Relaxed surfaces of MgNNa3P2O6 (C2221)

Miller indices refer to the conventional cell with roughly a = 9.1 Å, b = 5.5 Å, c = 12.2 Å. A slab's termination, or an adsorbate's site, needn't be the most stable one. Unless it was free, the lattice is the bulk crystal's, which may come from another functional.

A (001) slab (4 Mg, 4 N, 12 Na, 24 O and 8 P atoms), relaxed in r2SCAN+rVV10 with the first 22 atoms held:
52
Lattice="5.3106 0 0 0 9.0756 0 0 0 27.6543" pbc="T T F"
O 1.581 2.98 11.573
O 4.237 7.517 11.573
P 2.012 1.523 11.899
P 4.668 6.061 11.899
O 0.714 0.709 12.215
O 3.37 5.247 12.215
Na 4.746 2.961 12.449
Na 2.091 7.499 12.449
O 2.953 1.522 13.099
O 0.298 6.06 13.099
Na 4.531 0 13.827
Na 1.876 4.538 13.827
O 0.298 3.016 14.556
O 2.953 7.554 14.556
Na 2.091 1.577 15.206
Na 4.746 6.114 15.206
O 3.37 3.829 15.439
O 0.714 8.367 15.439
P 4.668 3.015 15.755
P 2.012 7.553 15.755
O 4.237 1.558 16.081
O 1.581 6.096 16.081
Na 0.771 8.65 7.718
O 5.282 6.432 8.12
O 2.141 1.33 8.208
Na 0.646 3.113 8.826
O 4.438 0.43 8.912
O 1.963 5.242 9.156
Na 3.366 7.195 9.175
P 3.229 1.365 9.274
P 0.716 6.128 9.41
O 3.783 2.806 9.468
O 1.215 7.495 9.99
Mg 2.96 4.26 10.514
N 5.094 5.346 10.498
N 2.761 0.775 10.692
Mg 5.216 8.91 10.666
N 0.106 3.763 16.962
Mg 2.561 4.703 16.989
Mg 0.305 0.278 17.14
N 2.439 8.267 17.156
O 3.87 6.118 17.664
O 1.128 1.732 18.186
P 3.371 7.485 18.245
P 0.573 3.173 18.38
Na 0.711 6.418 18.479
O 4.619 8.371 18.498
O 1.782 4.108 18.742
Na 3.301 1.424 18.829
O 4.796 3.208 19.446
O 2.627 7.181 19.534
Na 3.426 4.963 19.936

A (001) slab (8 Mg, 8 N, 24 Na, 48 O and 16 P atoms), relaxed in r2SCAN+rVV10 with the first 58 atoms held:
104
Lattice="5.3106 0 0 0 9.0756 0 0 0 40.4885" pbc="T T F"
O 2.953 1.522 13.099
O 0.298 6.06 13.099
Na 4.531 0 13.827
Na 1.876 4.538 13.827
O 0.298 3.016 14.556
O 2.953 7.554 14.556
Na 2.091 1.577 15.206
Na 4.746 6.114 15.206
O 3.37 3.829 15.439
O 0.714 8.367 15.439
P 4.668 3.015 15.755
P 2.012 7.553 15.755
O 4.237 1.558 16.081
O 1.581 6.096 16.081
Mg 0 0.204 17.036
N 0 3.746 17.036
Mg 2.655 4.742 17.036
N 2.655 8.284 17.036
O 1.074 1.558 17.99
O 3.729 6.096 17.99
P 0.643 3.015 18.316
P 3.298 7.553 18.316
O 1.941 3.829 18.632
O 4.596 8.367 18.632
Na 3.219 1.577 18.866
Na 0.564 6.114 18.866
O 5.013 3.016 19.516
O 2.357 7.554 19.516
Na 0.779 0 20.244
Na 3.435 4.538 20.244
O 2.357 1.522 20.973
O 5.013 6.06 20.973
Na 0.564 2.961 21.623
Na 3.219 7.499 21.623
O 4.596 0.709 21.856
O 1.941 5.247 21.856
P 3.298 1.523 22.173
P 0.643 6.061 22.173
O 3.729 2.98 22.498
O 1.074 7.517 22.498
N 2.655 0.791 23.453
Mg 2.655 4.333 23.453
N 0 5.329 23.453
Mg 0 8.871 23.453
O 1.581 2.98 24.407
O 4.237 7.517 24.407
P 2.012 1.523 24.733
P 4.668 6.061 24.733
O 0.714 0.709 25.049
O 3.37 5.247 25.049
Na 4.746 2.961 25.283
Na 2.091 7.499 25.283
O 2.953 1.522 25.933
O 0.298 6.06 25.933
Na 4.531 0 26.661
Na 1.876 4.538 26.661
O 0.298 3.016 27.39
O 2.953 7.554 27.39
Na 0.776 8.636 7.69
O 5.269 6.463 8.141
O 2.063 1.305 8.284
O 4.421 0.412 8.743
Na 0.732 3.155 8.836
Na 3.297 7.215 9.099
P 3.292 1.396 9.173
O 3.821 2.856 9.233
O 1.915 5.31 9.251
P 0.654 6.186 9.464
O 1.116 7.56 10.056
Mg 3.087 4.288 10.438
N 4.969 5.426 10.513
N 3.087 0.857 10.694
Mg 5.007 8.938 10.679
O 1.766 2.992 11.359
O 4.124 7.532 11.75
P 2.153 1.552 11.805
O 0.808 0.776 12.015
P 4.571 6.064 11.975
O 3.365 5.152 12.307
Na 1.966 7.575 12.442
Na 4.856 2.882 12.466
Na 2.201 1.655 28.023
Na 4.621 6.038 28.046
O 0.71 8.461 28.182
O 3.463 3.762 28.474
P 1.915 7.55 28.514
P 4.808 2.985 28.684
O 1.468 6.082 28.739
O 4.421 1.546 29.13
N 0.432 3.68 29.795
Mg 2.352 4.675 29.809
N 2.314 8.187 29.976
Mg 0.432 0.25 30.051
O 3.771 6.054 30.432
P 3.309 7.427 31.024
O 4.57 8.303 31.237
O 1.166 1.682 31.255
P 0.637 3.142 31.316
Na 0.641 6.398 31.389
Na 3.388 1.382 31.652
O 1.766 4.126 31.745
O 4.718 3.233 32.205
O 2.614 7.15 32.348
Na 3.431 4.977 32.799
